Relaxed structures from a DFT study of the reaction NH2* + H* → NH3(g) (recombinative desorption) at two neighbouring top atoms (Ga-NH2 and Ga-H) on otherwise H-covered GaN(0001), strained by +1.5% in its plane

They can include metastable forms and reference structures, such as a clean host or a free molecule. Learned potentials proposed many of the starting structures, and made any amorphous part.

A slab (B3F9Ga48H19N49), relaxed in r2SCAN+rVV10 with the first 45 atoms held:
128
Lattice="11.1702 0 0 -5.5851 9.6737 0 0 0 25" pbc="T T F"
F 3.146 1.156 6
F 8.596 2.146 6
F -0.572 3.147 6
F -2.439 4.38 6
F 3.011 5.371 6
F 5.013 6.372 6
F 3.146 7.605 6
F -2.574 8.595 6
F -0.572 9.596 6
B 3.723 0 6.457
B -1.862 3.225 6.457
B 3.723 6.449 6.457
H 9.309 0 6.987
H 0.931 1.612 6.987
H 6.516 1.612 6.987
H 3.723 3.225 6.987
H 0.931 4.837 6.987
H 6.516 4.837 6.987
H -1.862 6.449 6.987
H -4.654 8.061 6.987
H 0.931 8.061 6.987
N 3.723 0 7.997
N 9.309 0 7.997
N 0.931 1.612 7.997
N 6.516 1.612 7.997
N -1.862 3.225 7.997
N 3.723 3.225 7.997
N 0.931 4.837 7.997
N 6.516 4.837 7.997
N -1.862 6.449 7.997
N 3.723 6.449 7.997
N -4.654 8.061 7.997
N 0.931 8.061 7.997
Ga 1.862 0 8.628
Ga 7.447 0 8.628
Ga -0.931 1.612 8.628
Ga 4.654 1.612 8.628
Ga 1.862 3.225 8.628
Ga 7.447 3.225 8.628
Ga -0.931 4.837 8.628
Ga 4.654 4.837 8.628
Ga -3.723 6.449 8.628
Ga 1.862 6.449 8.628
Ga -0.931 8.061 8.628
Ga 4.654 8.061 8.628
N 1.855 -0.001 10.572
N -0.929 1.608 10.574
N 4.656 1.617 10.573
N 1.861 3.225 10.561
N 7.443 3.228 10.572
N -0.929 4.843 10.575
N 4.656 4.833 10.574
N -3.723 6.45 10.563
N 1.857 6.449 10.576
N -0.929 8.056 10.573
N 4.658 8.064 10.575
N 1.862 9.671 10.559
Ga 0.932 1.611 11.203
Ga 6.52 1.611 11.194
Ga -1.861 3.226 11.198
Ga 3.722 3.226 11.202
Ga 0.931 4.837 11.203
Ga 6.515 4.839 11.205
Ga 3.724 6.448 11.203
Ga -1.863 6.451 11.207
Ga -4.653 8.062 11.207
Ga 0.928 8.061 11.205
Ga -1.864 9.671 11.196
Ga 3.723 9.671 11.2
N 0.933 1.614 13.139
N 6.529 1.607 13.126
N 3.716 3.224 13.139
N 0.933 4.833 13.141
N 6.514 4.843 13.144
N -1.867 6.454 13.147
N -4.649 8.06 13.146
N 0.927 8.066 13.143
N 3.719 9.669 13.136
N -1.86 3.228 13.162
N 3.724 6.446 13.172
N -1.865 9.671 13.155
Ga 4.676 1.626 13.739
Ga 1.839 0.004 13.778
Ga 10.251 1.586 13.758
Ga 1.855 3.222 13.81
Ga 7.42 3.225 13.758
Ga 4.665 4.807 13.773
Ga -0.917 4.865 13.766
Ga -3.724 6.45 13.818
Ga 1.831 6.451 13.766
Ga -0.924 8.047 13.78
Ga 4.671 8.085 13.769
Ga 1.864 9.672 13.807
N 1.848 0.01 15.739
N 4.693 1.622 15.674
N 10.238 1.595 15.709
N 1.849 3.221 15.724
N 7.434 3.229 15.716
N 4.653 4.809 15.748
N -0.922 4.856 15.727
N 7.443 6.448 15.731
N 1.842 6.452 15.726
N -0.933 8.063 15.741
N 4.664 8.071 15.727
N 1.865 9.67 15.717
Ga 3.725 0.033 16.037
Ga -1.859 3.225 15.973
Ga 3.72 6.447 15.987
Ga 6.537 1.59 16.435
Ga 3.692 3.177 16.41
Ga 9.283 0.001 16.456
Ga 0.93 1.633 16.475
Ga 0.942 4.817 16.455
Ga 6.531 4.854 16.463
Ga -1.889 6.457 16.467
Ga -4.64 8.043 16.469
Ga 0.94 8.089 16.463
H 9.313 0.001 18.003
H 0.794 1.618 18.012
H 6.516 1.629 17.985
H 0.945 4.839 18.007
H 6.519 4.809 18.012
H -1.853 6.442 18.015
H 0.936 8.061 18.011
H 6.507 8.065 18.016
N 3.602 2.666 18.19
H 4.471 2.65 18.71
H 2.887 3.088 18.767

A slab (B3F9Ga48H16N48), relaxed in r2SCAN+rVV10 with the first 45 atoms held:
124
Lattice="11.1702 0 0 -5.5851 9.6737 0 0 0 25" pbc="T T F"
F 3.146 1.156 6
F 8.596 2.146 6
F -0.572 3.147 6
F -2.439 4.38 6
F 3.011 5.371 6
F 5.013 6.372 6
F 3.146 7.605 6
F -2.574 8.595 6
F -0.572 9.596 6
B 3.723 0 6.457
B -1.862 3.225 6.457
B 3.723 6.449 6.457
H 9.309 0 6.987
H 0.931 1.612 6.987
H 6.516 1.612 6.987
H 3.723 3.225 6.987
H 0.931 4.837 6.987
H 6.516 4.837 6.987
H -1.862 6.449 6.987
H -4.654 8.061 6.987
H 0.931 8.061 6.987
N 3.723 0 7.997
N 9.309 0 7.997
N 0.931 1.612 7.997
N 6.516 1.612 7.997
N -1.862 3.225 7.997
N 3.723 3.225 7.997
N 0.931 4.837 7.997
N 6.516 4.837 7.997
N -1.862 6.449 7.997
N 3.723 6.449 7.997
N -4.654 8.061 7.997
N 0.931 8.061 7.997
Ga 1.862 0 8.628
Ga 7.447 0 8.628
Ga -0.931 1.612 8.628
Ga 4.654 1.612 8.628
Ga 1.862 3.225 8.628
Ga 7.447 3.225 8.628
Ga -0.931 4.837 8.628
Ga 4.654 4.837 8.628
Ga -3.723 6.449 8.628
Ga 1.862 6.449 8.628
Ga -0.931 8.061 8.628
Ga 4.654 8.061 8.628
N 7.448 0.001 10.56
N -0.929 1.608 10.572
N 4.657 1.617 10.578
N 1.862 3.224 10.566
N 7.445 3.224 10.574
N -0.932 4.841 10.571
N 4.657 4.832 10.58
N -3.722 6.449 10.559
N 1.856 6.452 10.573
N -0.928 8.056 10.572
N 4.656 8.066 10.572
N -3.73 9.673 10.572
Ga 9.309 0.002 11.206
Ga 0.926 1.607 11.207
Ga 6.522 1.612 11.2
Ga -1.858 3.222 11.206
Ga 3.721 3.223 11.207
Ga 0.925 4.841 11.195
Ga 6.523 4.837 11.199
Ga -1.862 6.449 11.206
Ga 3.722 6.454 11.194
Ga -4.654 8.06 11.204
Ga 0.93 8.065 11.204
Ga -1.866 9.669 11.195
N 0.925 1.61 13.141
N 6.531 1.608 13.14
N 0.918 4.843 13.129
N 6.528 4.841 13.14
N -1.867 6.454 13.143
N 0.933 8.069 13.139
N 6.516 8.054 13.134
N 3.72 9.671 13.139
N -1.858 3.224 13.167
N 3.72 3.221 13.166
N 3.721 6.451 13.163
N -1.862 9.668 13.158
Ga 4.684 1.6 13.723
Ga 4.684 4.838 13.724
Ga 10.254 1.58 13.813
Ga 1.81 3.226 13.79
Ga 7.433 3.225 13.775
Ga -0.928 4.862 13.773
Ga -3.72 6.458 13.818
Ga 1.826 6.451 13.764
Ga -0.916 8.038 13.774
Ga 4.673 8.092 13.765
Ga -3.759 9.671 13.797
Ga 1.872 9.67 13.819
N 7.437 0.004 15.728
N 4.667 1.612 15.731
N 7.434 3.231 15.733
N 1.85 3.281 15.713
N 4.677 4.836 15.738
N -0.921 4.852 15.732
N 7.45 6.432 15.727
N 1.843 6.469 15.719
N -0.91 8.048 15.731
N 4.665 8.071 15.718
N -3.735 9.628 15.727
N 10.224 1.583 15.752
Ga -1.84 3.209 16.01
Ga 3.683 3.221 16.007
Ga 3.711 6.472 15.979
Ga -1.891 9.65 16.015
Ga 9.291 0.007 16.472
Ga 6.561 1.596 16.467
Ga 0.938 4.842 16.471
Ga 6.564 4.856 16.475
Ga -1.883 6.45 16.464
Ga -4.637 8.036 16.467
Ga 0.945 8.094 16.471
Ga 0.978 1.612 16.862
H 6.477 1.639 18.013
H 6.483 4.81 18.021
H 0.95 4.923 18.015
H -1.857 6.455 18.012
H 6.478 7.985 18.013
H 0.931 8.057 18.017
H 3.678 9.593 18.017
